Relaxed structures from a DFT study of these cases:
- (ethylcyclopentadienyl)(pyrrolyl)ruthenium adsorbed on methylated amorphous SiO2 (a model of SiOCH), with 2.8 Si-CH3 and 1.4 OH per nm²
- the reaction O-H* + Ru(EtCp)(NC4H4) → O-Ru(EtCp)* + pyrrole (Ru(EtCp)(NC4H4) = (ethylcyclopentadienyl)(pyrrolyl)ruthenium) on methylated amorphous SiO2 (a model of SiOCH), with 2.8 Si-CH3 and 1.4 OH per nm²
- the reaction O-H* + Ru(EtCp)(NC4H4) → O-Ru(NC4H4)* + EtCpH (Ru(EtCp)(NC4H4) = (ethylcyclopentadienyl)(pyrrolyl)ruthenium) on methylated amorphous SiO2 (a model of SiOCH), with 2.8 Si-CH3 and 1.4 OH per nm²

They can include metastable forms and reference structures, such as a clean host or a free molecule. Learned potentials proposed many of the starting structures, and made any amorphous part.

A slab (C11H28O56RuSi29), relaxed in r2SCAN+rVV10 with the first 34 atoms held:
125
Lattice="12.0481 0 0 -0.1842 12.0409 0 0 0 32.5" pbc="T T F"
H 6.495 8.504 6
H 1.397 2.37 6.221
H 5.891 4.253 6.189
H 11.44 11.547 6.236
O 0.269 11.59 6.618
O 0.771 2.226 6.933
O 8.161 3.645 7.092
H 10.634 4.226 7.212
Si 6.606 3.958 7.436
Si 6.571 8.685 7.449
Si 0.771 0.764 7.654
O 7.192 10.182 7.744
H 2.94 4.14 7.884
Si 9.444 3.98 8.027
O 5.941 2.668 8.148
O 7.549 7.546 8.092
O 5.076 8.57 8.086
O 2.237 0.405 8.21
O 6.488 5.182 8.481
O 9.145 0.083 8.704
O 11.695 0.874 8.784
O 9.067 5.368 8.81
O 3.884 10.753 8.875
O 9.703 2.679 8.951
Si 7.654 6.183 8.968
Si 7.948 10.878 9
Si 3.326 0.06 9.346
Si 10.2 1.178 9.301
Si 4.285 9.267 9.312
O 8.806 9.659 9.647
O 2.968 8.441 9.835
O 6.863 11.426 10.101
O 5.329 9.28 10.562
O 2.308 11.819 10.685
Si 3.018 4.297 9.33
O 3.018 5.892 9.466
O 4.473 1.163 9.661
Si 5.368 2.513 9.671
O 4.386 3.745 9.99
O 1.804 3.598 10.147
O 7.305 6.461 10.517
Si 2.85 7.023 10.577
O 6.532 2.62 10.817
O 10.323 1.087 10.902
Si 9.201 9.481 11.213
O 1.404 6.79 11.279
O 11.725 3.264 11.528
O 10.679 10.026 11.48
O 4.131 7.034 11.585
Si 1.295 3.314 11.661
O 9.019 7.966 11.718
Si 7.093 11.467 11.715
Si 10.464 2.338 11.92
O 9.036 3.16 11.858
Si 4.968 8.402 11.918
Si 7.581 2.409 12.04
Si 7.675 7.091 11.951
Si 2.001 0.294 12.132
O 7.939 0.843 12.066
O 8.169 10.343 12.097
O 1.963 1.928 12.21
O 0.312 11.832 12.329
O 6.407 7.961 12.517
O 1.684 4.574 12.638
Si 1.155 6.12 12.741
O 5.862 11.273 12.745
Si 11.424 10.613 12.788
O 3.98 9.25 12.873
O 8.006 5.966 13.038
O 11.694 6.126 13.346
O 0.265 9.361 13.296
O 2.731 11.615 13.261
O 10.751 1.833 13.408
O 7.088 2.75 13.548
O 1.928 7.172 13.728
H 9.215 3.879 13.762
O 10.385 11.249 13.87
Si 3.352 10.283 13.959
Si 1.135 8.478 14.337
Si 5.965 11.247 14.409
Si 10.353 0.713 14.511
O 9.167 4.282 14.639
Si 8.502 5.775 14.578
H 7.091 9.116 14.645
H 8.279 10.409 14.767
O 6.245 0.721 14.944
O 8.799 1.015 14.864
Si 7.4 1.859 14.92
Si 11.305 6.464 14.927
O 2.266 9.492 14.885
O 9.717 6.805 14.966
C 7.268 10.117 15.041
O 4.528 10.72 14.953
H 6.226 5.492 15.431
O 0.07 7.837 15.38
H 11.455 4.142 15.734
C 7.101 6.069 15.729
H 6.831 7.127 15.699
O 11.301 0.888 15.784
C 11.849 5.108 16.045
H 0.893 5.056 16.053
H 7.192 10.076 16.131
C 7.237 2.778 16.5
H 6.339 3.395 16.515
H 8.103 3.397 16.719
H 7.352 5.818 16.76
H 11.523 5.301 17.07
H 11.836 9.264 17.106
Ru 12.028 0.04 17.345
H 7.133 2.028 17.289
H 9.293 9.742 17.549
H 8.903 0.139 17.599
C -0.093 10.055 17.832
H 2.109 10.461 17.785
C 1.14 10.68 18.207
H 7.458 11.215 18.384
C 9.436 10.331 18.46
C 8.5 11.535 18.452
C 10.884 10.688 18.557
C 0.849 11.684 19.174
H 9.185 9.67 19.299
H 8.787 0.089 19.361
C 11.487 11.702 19.385
H 1.746 0.325 19.61
H 11.143 0.352 20.025

A slab (C8H23NO56RuSi29), relaxed in r2SCAN+rVV10 with the first 34 atoms held:
118
Lattice="12.0481 0 0 -0.1842 12.0409 0 0 0 32.5" pbc="T T F"
H 6.495 8.504 6
H 1.397 2.37 6.221
H 5.891 4.253 6.189
H 11.44 11.547 6.236
O 0.269 11.59 6.618
O 0.771 2.226 6.933
O 8.161 3.645 7.092
H 10.634 4.226 7.212
Si 6.606 3.958 7.436
Si 6.571 8.685 7.449
Si 0.771 0.764 7.654
O 7.192 10.182 7.744
H 2.94 4.14 7.884
Si 9.444 3.98 8.027
O 5.941 2.668 8.148
O 7.549 7.546 8.092
O 5.076 8.57 8.086
O 2.237 0.405 8.21
O 6.488 5.182 8.481
O 9.145 0.083 8.704
O 11.695 0.874 8.784
O 9.067 5.368 8.81
O 3.884 10.753 8.875
O 9.703 2.679 8.951
Si 7.654 6.183 8.968
Si 7.948 10.878 9
Si 3.326 0.06 9.346
Si 10.2 1.178 9.301
Si 4.285 9.267 9.312
O 8.806 9.659 9.647
O 2.968 8.441 9.835
O 6.863 11.426 10.101
O 5.329 9.28 10.562
O 2.308 11.819 10.685
Si 3.015 4.297 9.33
O 3.013 5.892 9.467
O 4.474 1.163 9.663
Si 5.368 2.515 9.671
O 4.383 3.745 9.99
O 1.802 3.597 10.149
O 7.307 6.464 10.517
Si 2.85 7.023 10.578
O 6.537 2.633 10.81
O 10.323 1.085 10.903
Si 9.205 9.483 11.211
O 1.406 6.792 11.286
O 11.728 3.256 11.54
O 10.685 10.026 11.471
O 4.134 7.032 11.583
Si 1.299 3.311 11.664
O 9.02 7.97 11.721
Si 7.094 11.467 11.714
Si 10.47 2.326 11.933
O 9.044 3.154 11.875
Si 4.967 8.402 11.918
Si 7.579 2.414 12.037
Si 7.675 7.095 11.951
Si 2.007 0.294 12.133
O 7.929 0.849 12.057
O 8.18 10.353 12.097
O 1.971 1.928 12.212
O 0.317 11.832 12.329
O 6.408 7.967 12.518
O 1.687 4.572 12.64
Si 1.158 6.117 12.746
O 5.866 11.262 12.746
Si 11.435 10.606 12.778
O 3.973 9.247 12.869
O 8.004 5.971 13.038
O 0.279 9.352 13.275
O 2.737 11.614 13.262
O 10.769 1.811 13.418
O 11.697 6.125 13.352
O 7.074 2.76 13.54
H 9.219 3.89 13.738
O 1.932 7.166 13.736
O 10.399 11.23 13.872
Si 3.353 10.28 13.958
Si 1.137 8.476 14.331
Si 5.962 11.249 14.411
Si 10.331 0.69 14.506
O 9.188 4.288 14.619
Si 8.508 5.774 14.575
H 7.073 9.118 14.709
H 8.277 10.403 14.742
O 8.769 0.99 14.805
O 6.22 0.729 14.933
Si 7.386 1.855 14.903
Si 11.306 6.472 14.932
O 2.261 9.495 14.883
O 9.716 6.815 14.965
O 4.531 10.708 14.951
C 7.273 10.133 15.057
H 6.245 5.444 15.443
O 0.064 7.852 15.374
C 7.108 6.044 15.733
H 6.811 7.095 15.7
O 11.204 0.863 15.842
H 11.448 4.16 15.765
H 0.889 5.073 16.073
C 11.846 5.129 16.064
H 7.226 10.137 16.15
C 7.272 2.757 16.496
H 6.358 3.346 16.562
H 10.086 9.309 16.595
H 8.129 3.397 16.682
H 7.371 5.805 16.764
H 11.521 5.337 17.086
H 7.228 1.997 17.281
H 0.672 9.464 17.309
C 10.503 9.83 17.445
Ru 11.119 11.819 17.415
C 11.88 9.901 17.824
C 9.8 10.61 18.429
H 8.738 10.789 18.509
C -0.123 10.693 19.013
N 10.673 11.126 19.379
H 0.747 10.979 19.585

A slab (C8H23NO56RuSi29), relaxed in r2SCAN+rVV10 with the first 34 atoms held:
118
Lattice="12.0481 0 0 -0.1842 12.0409 0 0 0 32.5" pbc="T T F"
H 6.495 8.504 6
H 1.397 2.37 6.221
H 5.891 4.253 6.189
H 11.44 11.547 6.236
O 0.269 11.59 6.618
O 0.771 2.226 6.933
O 8.161 3.645 7.092
H 10.634 4.226 7.212
Si 6.606 3.958 7.436
Si 6.571 8.685 7.449
Si 0.771 0.764 7.654
O 7.192 10.182 7.744
H 2.94 4.14 7.884
Si 9.444 3.98 8.027
O 5.941 2.668 8.148
O 7.549 7.546 8.092
O 5.076 8.57 8.086
O 2.237 0.405 8.21
O 6.488 5.182 8.481
O 9.145 0.083 8.704
O 11.695 0.874 8.784
O 9.067 5.368 8.81
O 3.884 10.753 8.875
O 9.703 2.679 8.951
Si 7.654 6.183 8.968
Si 7.948 10.878 9
Si 3.326 0.06 9.346
Si 10.2 1.178 9.301
Si 4.285 9.267 9.312
O 8.806 9.659 9.647
O 2.968 8.441 9.835
O 6.863 11.426 10.101
O 5.329 9.28 10.562
O 2.308 11.819 10.685
Si 3.017 4.297 9.331
O 3.014 5.892 9.469
O 4.474 1.163 9.662
Si 5.369 2.514 9.672
O 4.385 3.745 9.99
O 1.803 3.598 10.15
O 7.307 6.462 10.517
Si 2.849 7.023 10.579
O 6.536 2.625 10.815
O 10.325 1.087 10.903
Si 9.205 9.48 11.21
O 1.406 6.792 11.287
O 11.727 3.261 11.539
O 10.686 10.021 11.466
O 4.133 7.033 11.584
Si 1.298 3.314 11.665
O 9.02 7.967 11.719
Si 7.096 11.466 11.714
Si 10.469 2.331 11.931
O 9.042 3.155 11.871
Si 4.967 8.402 11.918
Si 7.583 2.41 12.04
Si 7.674 7.093 11.951
Si 2.005 0.295 12.132
O 7.938 0.844 12.062
O 8.177 10.347 12.095
O 1.967 1.928 12.212
O 0.316 11.829 12.33
O 6.407 7.965 12.516
O 1.687 4.575 12.641
Si 1.158 6.12 12.749
O 5.865 11.269 12.744
Si 11.429 10.605 12.775
O 3.976 9.25 12.87
O 8.004 5.972 13.042
O 0.267 9.353 13.286
O 2.737 11.617 13.26
O 10.765 1.818 13.417
O 11.698 6.125 13.357
O 7.085 2.75 13.547
O 1.93 7.172 13.737
H 9.216 3.891 13.752
O 10.381 11.233 13.853
Si 3.353 10.283 13.958
Si 1.135 8.48 14.339
Si 5.964 11.244 14.408
Si 10.343 0.691 14.506
O 9.181 4.293 14.631
Si 8.507 5.781 14.58
H 7.088 9.113 14.623
O 8.79 1 14.841
H 8.277 10.405 14.768
O 6.24 0.718 14.942
Si 7.397 1.853 14.915
Si 11.308 6.473 14.936
O 2.261 9.5 14.881
O 4.53 10.714 14.95
O 9.719 6.819 14.965
C 7.265 10.108 15.035
H 6.235 5.489 15.445
O 0.067 7.851 15.384
C 7.113 6.065 15.741
H 6.84 7.123 15.724
O 11.274 0.833 15.807
H 11.44 4.161 15.772
H 0.887 5.067 16.073
C 11.844 5.128 16.068
H 7.181 10.046 16.123
H 10.045 9.272 16.398
C 7.261 2.767 16.499
H 6.36 3.379 16.536
H 8.128 3.391 16.699
H 7.372 5.806 16.768
H 11.524 5.339 17.091
H 7.18 2.017 17.289
C 10.328 9.799 17.297
Ru 11.171 11.705 17.321
H 0.439 9.21 17.637
C 11.613 9.765 17.941
H 8.504 10.975 17.923
C 9.529 10.683 18.09
N 11.632 10.553 19.076
C 10.379 11.118 19.165
H 10.136 11.792 19.973

A slab (C4H20O56Si29), relaxed in r2SCAN+rVV10 with the first 34 atoms held:
109
Lattice="12.0481 0 0 -0.1842 12.0409 0 0 0 32.5" pbc="T T F"
H 6.495 8.504 6
H 1.397 2.37 6.221
H 5.891 4.253 6.189
H 11.44 11.547 6.236
O 0.269 11.591 6.618
O 0.771 2.226 6.933
O 8.161 3.645 7.092
H 10.633 4.226 7.212
Si 6.606 3.958 7.436
Si 6.571 8.685 7.449
Si 0.771 0.764 7.654
O 7.192 10.182 7.744
H 2.94 4.14 7.884
Si 9.444 3.98 8.027
O 5.941 2.668 8.148
O 7.549 7.546 8.092
O 5.076 8.57 8.086
O 2.237 0.405 8.21
O 6.488 5.182 8.481
O 9.145 0.083 8.704
O 11.695 0.874 8.784
O 9.067 5.368 8.81
O 3.884 10.753 8.875
O 9.703 2.679 8.951
Si 7.654 6.183 8.968
Si 7.948 10.878 9.001
Si 3.326 0.06 9.347
Si 10.2 1.178 9.301
Si 4.285 9.267 9.312
O 8.806 9.659 9.647
O 2.968 8.441 9.835
O 6.863 11.426 10.101
O 5.329 9.28 10.562
O 2.308 11.819 10.685
Si 3.013 4.298 9.331
O 3.007 5.892 9.47
O 4.473 1.164 9.663
Si 5.366 2.516 9.669
O 4.382 3.745 9.989
O 1.8 3.596 10.151
O 7.307 6.466 10.516
Si 2.849 7.024 10.581
O 6.539 2.632 10.805
O 10.324 1.085 10.904
Si 9.203 9.484 11.212
O 1.409 6.793 11.294
O 10.681 10.032 11.477
O 11.729 3.253 11.551
O 4.138 7.031 11.58
Si 1.301 3.313 11.669
O 9.019 7.971 11.72
Si 7.091 11.467 11.715
Si 10.468 2.325 11.935
O 9.043 3.151 11.878
Si 4.969 8.401 11.917
Si 7.576 2.415 12.037
Si 7.675 7.093 11.952
Si 2.01 0.294 12.133
O 7.926 0.849 12.062
O 8.182 10.358 12.098
O 1.973 1.928 12.215
O 0.32 11.832 12.339
O 6.41 7.969 12.517
O 1.691 4.573 12.643
O 5.863 11.259 12.743
Si 1.16 6.12 12.757
Si 11.439 10.602 12.782
O 3.971 9.245 12.865
O 8.001 5.964 13.033
O 0.28 9.35 13.28
O 2.741 11.617 13.262
O 10.763 1.8 13.421
O 11.701 6.123 13.361
O 7.062 2.767 13.534
H 9.21 3.89 13.739
O 1.935 7.169 13.745
O 10.421 11.232 13.897
Si 3.355 10.277 13.956
Si 1.135 8.475 14.347
Si 5.963 11.248 14.409
Si 10.301 0.69 14.506
O 9.167 4.279 14.623
Si 8.5 5.771 14.575
H 7.074 9.124 14.701
H 8.28 10.401 14.746
O 8.758 1.015 14.82
O 6.21 0.733 14.918
Si 7.363 1.87 14.904
Si 11.299 6.478 14.94
O 2.259 9.503 14.881
O 4.532 10.706 14.949
O 9.709 6.808 14.953
C 7.273 10.137 15.055
H 6.223 5.478 15.421
O 0.057 7.855 15.38
C 7.099 6.051 15.728
H 6.829 7.109 15.72
H 11.43 4.165 15.776
O 11.1 0.875 15.9
H 11.934 0.421 16.022
H 0.874 5.075 16.089
C 11.831 5.133 16.073
H 7.227 10.134 16.147
C 7.227 2.771 16.493
H 6.315 3.365 16.541
H 8.083 3.407 16.695
H 7.349 5.782 16.755
H 11.502 5.344 17.093
H 7.164 2.01 17.275

A slab (C11H28O56RuSi29), relaxed in r2SCAN+rVV10 with the first 34 atoms held:
125
Lattice="12.0481 0 0 -0.1842 12.0409 0 0 0 32.5" pbc="T T F"
H 6.495 8.504 6
H 1.397 2.37 6.221
H 5.891 4.253 6.189
H 11.44 11.547 6.236
O 0.269 11.591 6.618
O 0.771 2.226 6.933
O 8.161 3.645 7.092
H 10.633 4.226 7.212
Si 6.606 3.958 7.436
Si 6.571 8.685 7.449
Si 0.771 0.764 7.654
O 7.192 10.182 7.744
H 2.94 4.14 7.884
Si 9.444 3.98 8.027
O 5.941 2.668 8.148
O 7.549 7.546 8.092
O 5.076 8.57 8.086
O 2.237 0.405 8.21
O 6.488 5.182 8.481
O 9.145 0.083 8.704
O 11.695 0.874 8.784
O 9.067 5.368 8.81
O 3.884 10.753 8.875
O 9.703 2.679 8.951
Si 7.654 6.183 8.968
Si 7.948 10.878 9.001
Si 3.326 0.06 9.347
Si 10.2 1.178 9.301
Si 4.285 9.267 9.312
O 8.806 9.659 9.647
O 2.968 8.441 9.835
O 6.863 11.426 10.101
O 5.329 9.28 10.562
O 2.308 11.819 10.685
Si 3.018 4.297 9.331
O 3.015 5.893 9.468
O 4.473 1.163 9.661
Si 5.369 2.513 9.671
O 4.387 3.745 9.99
O 1.805 3.599 10.15
O 7.306 6.46 10.518
Si 2.848 7.023 10.578
O 6.536 2.621 10.814
O 10.325 1.088 10.903
Si 9.205 9.48 11.21
O 1.404 6.792 11.284
O 11.727 3.263 11.534
O 10.686 10.02 11.466
O 4.131 7.033 11.585
Si 1.297 3.315 11.665
O 9.02 7.966 11.718
Si 7.097 11.466 11.714
Si 10.469 2.334 11.929
O 9.04 3.157 11.868
Si 4.967 8.402 11.918
Si 7.583 2.409 12.039
Si 7.675 7.092 11.95
Si 2.004 0.295 12.132
O 7.939 0.843 12.066
O 8.174 10.344 12.095
O 1.966 1.929 12.212
O 0.315 11.829 12.33
O 6.407 7.962 12.516
O 1.685 4.576 12.641
Si 1.156 6.122 12.747
O 5.866 11.269 12.744
Si 11.421 10.612 12.777
O 3.978 9.25 12.87
O 8.007 5.971 13.041
O 0.253 9.36 13.301
O 2.738 11.618 13.26
O 10.764 1.83 13.418
O 11.696 6.126 13.356
O 7.081 2.751 13.544
O 1.924 7.178 13.733
H 9.217 3.886 13.769
O 10.363 11.248 13.838
Si 3.353 10.283 13.957
Si 1.129 8.484 14.343
Si 5.967 11.242 14.407
Si 10.349 0.702 14.511
O 9.167 4.291 14.645
Si 8.503 5.784 14.581
H 7.127 9.123 14.582
H 8.282 10.432 14.815
O 6.248 0.715 14.945
O 8.799 1.025 14.859
Si 7.396 1.86 14.915
Si 11.308 6.47 14.936
O 2.262 9.5 14.881
O 4.532 10.714 14.949
O 9.718 6.816 14.968
C 7.269 10.106 15.035
H 6.227 5.504 15.438
O 0.069 7.843 15.39
C 7.104 6.082 15.733
H 6.833 7.14 15.7
O 11.294 0.815 15.798
H 11.449 4.15 15.751
H 0.884 5.066 16.081
C 11.841 5.117 16.062
H 7.148 10.002 16.116
C 7.223 2.784 16.491
H 6.319 3.394 16.499
H 10.023 9.171 16.505
H 8.082 3.412 16.71
H 7.356 5.835 16.764
H 11.504 5.315 17.083
H 7.121 2.039 17.284
Ru 11.177 11.63 17.288
C 10.314 9.734 17.38
H 0.385 9.086 17.697
H 8.503 10.981 17.84
C 11.595 9.678 18.027
C 9.512 10.69 18.091
H 9.474 1.727 18.697
C 11.577 10.579 19.126
C 10.304 11.23 19.169
H 8.134 0.763 19.322
C 9.076 1.244 19.592
H 0.364 10.807 19.771
C 10.074 0.236 20.15
H 8.85 2.016 20.329
H 10.971 0.752 20.503
H 9.458 11.779 21.028

A slab (C15H33NO56RuSi29), relaxed in r2SCAN+rVV10 with the first 34 atoms held:
135
Lattice="12.0481 0 0 -0.1842 12.0409 0 0 0 32.5" pbc="T T F"
H 6.495 8.504 6
H 1.397 2.37 6.221
H 5.891 4.253 6.189
H 11.44 11.547 6.236
O 0.269 11.59 6.618
O 0.771 2.226 6.933
O 8.161 3.645 7.092
H 10.634 4.226 7.212
Si 6.606 3.958 7.436
Si 6.571 8.685 7.449
Si 0.771 0.764 7.654
O 7.192 10.182 7.744
H 2.94 4.14 7.884
Si 9.444 3.98 8.027
O 5.941 2.668 8.148
O 7.549 7.546 8.092
O 5.076 8.57 8.086
O 2.237 0.405 8.21
O 6.488 5.182 8.481
O 9.145 0.083 8.704
O 11.695 0.874 8.784
O 9.067 5.368 8.81
O 3.884 10.753 8.875
O 9.703 2.679 8.951
Si 7.654 6.183 8.968
Si 7.948 10.878 9
Si 3.326 0.06 9.346
Si 10.2 1.178 9.301
Si 4.285 9.267 9.312
O 8.806 9.659 9.647
O 2.968 8.441 9.835
O 6.863 11.426 10.101
O 5.329 9.28 10.562
O 2.308 11.819 10.685
Si 3.013 4.297 9.332
O 3.01 5.892 9.467
O 4.473 1.164 9.664
Si 5.368 2.516 9.671
O 4.381 3.745 9.99
O 1.801 3.599 10.157
O 7.301 6.467 10.514
Si 2.848 7.023 10.579
O 6.536 2.637 10.812
O 10.325 1.087 10.904
Si 9.198 9.482 11.215
O 1.407 6.792 11.289
O 10.675 10.027 11.485
O 11.728 3.25 11.553
O 4.134 7.031 11.583
Si 1.297 3.315 11.673
O 9.014 7.967 11.721
Si 7.092 11.471 11.714
Si 10.469 2.319 11.946
O 9.045 3.152 11.888
Si 7.668 7.092 11.95
Si 4.967 8.4 11.915
O 7.935 0.85 12.043
Si 7.579 2.413 12.039
Si 1.996 0.295 12.125
O 8.168 10.349 12.098
O 1.974 1.929 12.22
O 0.306 11.84 12.321
O 6.404 7.966 12.52
O 1.682 4.575 12.65
O 5.862 11.286 12.748
Si 1.153 6.123 12.751
Si 11.431 10.611 12.787
O 3.972 9.253 12.86
O 7.987 5.958 13.03
O 11.687 6.137 13.34
O 0.298 9.367 13.268
O 2.725 11.617 13.26
O 10.768 1.804 13.432
O 7.063 2.744 13.543
O 1.925 7.169 13.744
H 9.207 3.891 13.758
O 10.417 11.234 13.895
Si 3.349 10.278 13.95
Si 1.13 8.482 14.339
Si 5.958 11.261 14.412
Si 10.325 0.691 14.536
O 9.139 4.283 14.639
Si 8.484 5.778 14.571
H 7.035 9.124 14.705
H 8.264 10.382 14.728
O 8.746 0.947 14.777
H 2.88 1.343 14.854
Si 7.391 1.843 14.905
Si 11.284 6.494 14.917
O 9.693 6.818 14.939
O 2.27 9.492 14.884
O 4.522 10.718 14.943
O 6.198 0.74 14.954
C 7.258 10.134 15.053
H 6.197 5.53 15.424
O 0.043 7.866 15.365
C 2.682 1.922 15.74
C 7.086 6.087 15.725
H 6.837 7.149 15.706
H 11.408 4.181 15.751
O 11.087 0.872 15.921
H -0.008 1.182 16.016
H 0.867 5.073 16.022
C 11.824 5.145 16.04
H 4.54 3.097 16.099
H 7.229 10.134 16.146
N 1.453 1.861 16.379
C 3.535 2.847 16.394
C 7.349 2.754 16.501
H 6.647 3.584 16.506
H 8.335 3.139 16.753
H 7.338 5.826 16.754
H 0.373 10.936 16.953
H 11.528 5.359 17.07
H 3.119 10.415 17.105
H 7.034 2.047 17.273
C 1.527 2.729 17.455
C 2.797 3.366 17.496
H 0.981 9.371 17.511
H 5.35 11.832 17.571
Ru 3.011 1.194 17.756
C 0.375 10.234 17.789
H 11.4 9.886 17.932
C 3.263 11.109 17.917
H 0.669 2.886 18.088
H 3.123 4.104 18.211
C 4.451 11.858 18.166
C 2.287 11.461 18.907
C 0.908 10.896 19.052
C 4.404 0.642 19.311
H 0.234 11.696 19.373
C 3.073 0.39 19.769
H 5.11 1.33 19.752
H 0.922 10.165 19.87
H 2.593 0.86 20.615
